Relaxed crystal structures

TaMoO4 (P-421m), relaxed in HSE06:
{"group": "P-42_1m", "cell": {"a": 4.764, "c": 6.239}, "sites": [["Ta", "2c", 0, 0.5, 0.1311], ["Mo", "2c", 0, 0.5, 0.6259], ["O", "4e", 0.1924, 0.6924, 0.3593], ["O", "4e", 0.2013, 0.7013, 0.8893]]}

TaMoO4 (P2/c), relaxed in HSE06:
{"group": "P2/c", "cell": {"a": 4.761, "b": 5.77, "c": 5.091, "beta": 89.46}, "sites": [["Mo", "2f", 0.5, 0.6415, 0.25], ["Ta", "2e", 0, 0.1614, 0.25], ["O", "4g", 0.2188, 0.1125, 0.9234], ["O", "4g", 0.2568, 0.3728, 0.4064]]}

TaMoO4 (P-1), relaxed in HSE06:
{"group": "P-1", "cell": {"a": 4.755, "b": 5.763, "c": 5.073, "alpha": 92.98, "beta": 89.09, "gamma": 91.22}, "sites": [["Mo", "2i", 0.497, 0.633, 0.2271], ["Ta", "2i", 0.004, 0.1602, 0.2593], ["O", "2i", 0.2243, 0.1124, 0.9283], ["O", "2i", 0.7855, 0.1168, 0.5869], ["O", "2i", 0.2706, 0.3738, 0.4193], ["O", "2i", 0.7577, 0.3684, 0.1028]]}

TaMoO4 (P-421m), relaxed in HSE06:
{"group": "P-42_1m", "cell": {"a": 4.807, "c": 12.255}, "sites": [["Mo", "2c", 0, 0.5, 0.0694], ["Mo", "2c", 0, 0.5, 0.3096], ["Ta", "2c", 0, 0.5, 0.5641], ["Ta", "2c", 0, 0.5, 0.822], ["O", "4e", 0.2122, 0.7122, 0.1926], ["O", "4e", 0.2037, 0.7037, 0.4455], ["O", "4e", 0.1884, 0.6884, 0.6837], ["O", "4e", 0.1956, 0.6956, 0.9322]]}

TaMoO4 (P-1), relaxed in HSE06:
{"group": "P-1", "cell": {"a": 4.001, "b": 6.58, "c": 6.708, "alpha": 108.1, "beta": 94.53, "gamma": 105.4}, "sites": [["Ta", "2i", 0.105, 0.2084, 0.2291], ["Mo", "2i", 0.2508, 0.4186, 0.8368], ["O", "2i", 0.0578, 0.1081, 0.8708], ["O", "2i", 0.18, 0.2864, 0.5136], ["O", "2i", 0.2213, 0.5136, 0.1672], ["O", "2i", 0.3746, 0.7404, 0.7981]]}

TaMoO4 (Pbcn), relaxed in HSE06:
{"group": "Pbcn", "cell": {"a": 4.715, "b": 11.947, "c": 4.793}, "sites": [["Ta", "4c", 0, 0.1822, 0.25], ["Mo", "4c", 0, 0.4476, 0.25], ["O", "8d", 0.2245, 0.3101, 0.0717], ["O", "8d", 0.2357, 0.0703, 0.0852]]}
